Relaxed structures: Ag2HgGeTe2S2

In Ag2HgGeTe2S2, every Ag atom was replaced by Li or Au. Each began in the structure of Ag2HgGeTe2S2, and the atoms and the lattice relaxed within its symmetry.

Ag2HgGeTe2S2 (C2), relaxed in PBEsol (Quantum ESPRESSO):
{"group": "C2", "cell": {"a": 8.423, "b": 11.71, "c": 5.922, "beta": 133.16}, "sites": [["Ag", "2a", 0, 0.0422, 0], ["Ag", "2b", 0, 0.2277, 0.5], ["Ge", "2b", 0, 0.739, 0.5], ["Hg", "2a", 0, 0.497, 0], ["S", "4c", 0.2187, 0.6299, 0.49], ["Te", "4c", 0.2227, 0.8671, 0.9909]]}

Li2HgGeTe2S2 (C2), relaxed in r2SCAN (VASP):
{"group": "C2", "cell": {"a": 8.592, "b": 11.357, "c": 5.975, "beta": 134.03}, "sites": [["Ge", "2b", 0, 0.7415, 0.5], ["Hg", "2a", 0, 0.4963, 0], ["Li", "2a", 0, 0.0402, 0], ["Li", "2b", 0, 0.2166, 0.5], ["S", "4c", 0.2196, 0.633, 0.5038], ["Te", "4c", 0.2248, 0.8697, 0.9965]]}

Au2HgGeTe2S2 (C2), relaxed in r2SCAN (VASP) (doubtful: this method may have relaxed the cell to another structure than the given one):
{"group": "C2", "cell": {"a": 8.598, "b": 11.765, "c": 5.937, "beta": 130.57}, "sites": [["Au", "2a", 0, 0.8899, 0], ["Au", "2b", 0, 0.7115, 0.5], ["Ge", "2b", 0, 0.2864, 0.5], ["Hg", "2a", 0, 0.5813, 0], ["S", "4c", 0.1995, 0.3834, 0.9216], ["Te", "4c", 0.1858, 0.132, 0.4223]]}

Au2HgGeTe2S2 (C2), held on the lattice of Ag2HgGeTe2S2, relaxed in PBEsol (Quantum ESPRESSO):
{"group": "C2", "cell": {"a": 8.422, "b": 11.71, "c": 5.922, "beta": 133.15}, "sites": [["Au", "2a", 0, 0.0922, 0], ["Au", "2b", 0, 0.2481, 0.5], ["Ge", "2b", 0, 0.7277, 0.5], ["Hg", "2a", 0, 0.4543, 0], ["S", "4c", 0.2186, 0.6225, 0.4763], ["Te", "4c", 0.1922, 0.8664, 0.9769]]}

Au2HgGeTe2S2 (C2), held on the lattice of Ag2HgGeTe2S2, relaxed in r2SCAN (VASP) (doubtful: this method may have relaxed the cell to another structure than the given one):
{"group": "C2", "cell": {"a": 8.672, "b": 11.578, "c": 6.028, "beta": 133.41}, "sites": [["Au", "2a", 0, 0.1005, 0], ["Au", "2b", 0, 0.2809, 0.5], ["Ge", "2b", 0, 0.7173, 0.5], ["Hg", "2a", 0, 0.4354, 0], ["S", "4c", 0.2103, 0.6171, 0.4812], ["Te", "4c", 0.1838, 0.8659, 0.9551]]}
